Relaxed surfaces of CdZn2BeP4 (P21)

Miller indices refer to the conventional cell with roughly a = 5.3 Å, b = 7.1 Å, c = 7.3 Å, beta = 90.0°. A slab's termination, or an adsorbate's site, needn't be the most stable one. Unless it was free, the lattice is the bulk crystal's, which may come from another functional.

A (001) slab (4 Be, 4 Cd, 16 P and 8 Zn atoms), relaxed in r2SCAN:
32
Lattice="5.3767 0 0 0 6.9462 0 0 0 27.3775" pbc="T T F"
P 3.432 0.24 7.356
P 4.7 3.859 7.413
Zn 2.82 2.425 7.597
Be 5.125 5.867 7.595
P 1.734 6.327 8.505
P 0.691 2.826 8.791
Zn 5.044 0.732 9.195
Cd 2.994 4.37 9.434
Cd 2.304 0.694 10.688
Zn 0.261 4.085 10.862
P 4.668 6.265 11.195
P 3.567 2.78 11.41
P 1.955 3.682 12.63
P 0.532 0.302 12.733
Be 5.331 2.494 12.847
Zn 2.714 5.935 12.8
Be 0.036 5.967 14.53
Zn 2.652 2.462 14.577
P 4.834 3.775 14.645
P 3.411 0.209 14.747
P 1.799 6.253 15.967
P 0.698 2.792 16.182
Zn 5.105 0.612 16.516
Cd 3.062 4.167 16.69
Cd 2.372 0.897 17.943
Zn 0.322 4.205 18.183
P 4.675 6.299 18.586
P 3.632 2.854 18.873
Be 0.241 2.394 19.783
Zn 2.546 5.898 19.781
P 0.667 0.386 19.964
P 1.934 3.713 20.021

A (11-1) slab (6 Be, 6 Cd, 24 P and 12 Zn atoms), relaxed in r2SCAN with the first 19 atoms held:
48
Lattice="8.784 0 0 -3.2879 8.4795 0 0 0 25.337" pbc="T T F"
Zn 5.827 4.688 10.787
Be 1.431 4.712 10.87
Cd -1.828 7.151 10.877
P 0.572 6.739 11.521
Cd 4.595 0.734 11.559
Zn -0.184 1.03 11.84
P 7.239 3.118 11.927
P 2.101 1.638 12.18
P 3.999 7.539 12.488
P 2.132 3.754 12.791
P 5.544 6.034 12.934
P 5.537 2.441 13.154
Zn -0.249 4.287 13.532
Be 4.223 4.293 13.5
P 0.299 6.617 13.705
Zn 2.843 0.464 14.205
Be -1.86 6.841 14.55
Zn 2.536 6.818 14.467
Cd 6.952 0.801 14.557
Cd 1.713 3.396 7.558
P 3.9 4.692 7.671
Cd 4.385 7.151 7.936
P 1.921 0.918 8.252
Be 5.649 3.716 8.289
Zn -0.195 7.372 8.352
P 2.089 8.044 8.425
P -1.524 5.214 8.738
P 5.566 1.658 9.214
P 0.135 0.343 9.383
P 0.046 3.848 9.391
Be 7.63 2.095 9.866
Zn 3.119 2.156 9.887
P 3.576 4.563 9.909
Zn 2.785 6.889 10.484
Cd 1.326 3.033 15.188
P 0.598 0.421 15.33
Zn 5.257 3.197 15.506
P 3.907 5.189 15.72
P -1.303 3.88 15.795
P 4.113 1.243 16.073
P -1.103 5.924 16.509
P 2.204 8.085 16.609
Be 1.041 6.236 16.758
Zn 5.48 6.637 16.814
P 2.294 4.456 17.086
Zn 7.907 2.119 17.195
Zn 2.444 1.946 17.494
P 0.568 0.434 17.613

A (10-2) slab (8 Be, 8 Cd, 32 P and 16 Zn atoms), relaxed in r2SCAN with the first 30 atoms held:
64
Lattice="6.9462 0 0 0 13.0147 0 0 0 25.3836" pbc="T T F"
Be 2.527 3.936 10.333
Cd 0.702 0.298 10.401
Zn 2.479 7.121 10.447
P 2.815 1.665 10.512
P 0.245 7.872 10.709
P 0.333 4.353 10.752
P 2.809 10.85 11.037
P 6.282 2.471 11.314
P 3.718 5.449 11.643
P 3.806 8.968 11.6
P 6.288 11.656 11.84
Zn 5.952 6.2 11.904
Cd 4.175 0.009 11.951
Be 6 9.385 12.019
Zn 4.108 3.034 12.13
Zn 0.635 1.712 13.254
Cd 0.702 4.738 13.432
Be 2.527 8.376 13.365
P 2.815 6.105 13.544
Zn 2.479 11.561 13.479
P 0.245 12.313 13.741
P 0.333 8.793 13.784
P 2.809 2.275 14.069
P 6.282 6.912 14.346
P 3.806 0.394 14.632
P 3.718 9.889 14.675
P 6.288 3.082 14.872
Zn 5.952 10.641 14.936
Cd 4.175 4.449 14.983
Be 6 0.811 15.051
P 3.09 10.547 6.954
P 0.117 3.469 7.21
Cd 1.061 9.291 7.581
Be 2.361 12.424 7.658
Zn 2.286 2.895 7.791
P 0.278 12.848 7.762
Zn 0.626 5.644 7.916
Zn 5.87 1.706 8.183
P 2.815 6.336 8.171
Cd 4.167 8.522 8.162
P 3.636 1.001 8.525
P 6.473 7.591 8.604
P 3.809 4.462 8.663
P 6.327 11.206 8.744
Be 5.96 4.192 8.953
Zn 4.007 11.454 9.036
Zn 0.699 10.221 10.468
Zn 4.172 7.54 14.916
Zn 0.534 6.307 16.347
Be 2.487 0.555 16.431
P 2.854 6.556 16.64
P 0.336 0.285 16.721
P 3 10.171 16.78
P 0.163 3.746 16.859
Zn 2.397 3.04 17.201
Cd 0.694 9.239 17.221
P 6.288 11.426 17.212
Zn 4.099 12.118 17.468
Zn 5.759 1.851 17.592
P 3.751 4.914 17.621
Be 5.834 5.337 17.726
Cd 4.535 8.471 17.802
P 3.59 1.278 18.173
P 6.563 7.214 18.43

A (100) slab (4 Be, 4 Cd, 16 P and 8 Zn atoms), relaxed in r2SCAN with the first 15 atoms held:
32
Lattice="6.9462 0 0 0 7.3389 0 0 0 24.0149" pbc="T T F"
P 3.718 6.265 9.835
Cd 0.702 4.386 10.256
Zn 2.479 0.855 10.543
Zn 5.952 6.472 10.604
Cd 4.175 2.942 10.891
P 0.245 1.063 11.311
P 2.815 5.064 11.448
P 6.282 4.855 12.567
P 3.806 0.944 12.719
Zn 0.635 2.825 13.032
Be 2.527 6.491 13.224
Be 6 0.832 13.3
Zn 4.108 4.499 13.491
P 0.333 6.38 13.805
P 2.809 2.468 13.957
P 6.327 4.829 6.912
P 3.864 0.799 7.206
Zn 0.77 3.136 7.702
Zn 4.393 4.331 8.155
Be 2.429 6.917 8.224
Be 5.704 0.646 8.282
P 0.252 6.355 8.322
P 2.891 2.395 8.394
P 6.304 2.262 9.677
P 6.338 2.237 15.217
P 3.658 6.185 15.308
Zn 2.236 0.76 15.622
Cd 0.794 4.405 15.748
Zn 5.872 6.86 15.736
Cd 4.222 3.152 16.222
P 0.302 1.018 16.844
P 2.843 5.045 17.048
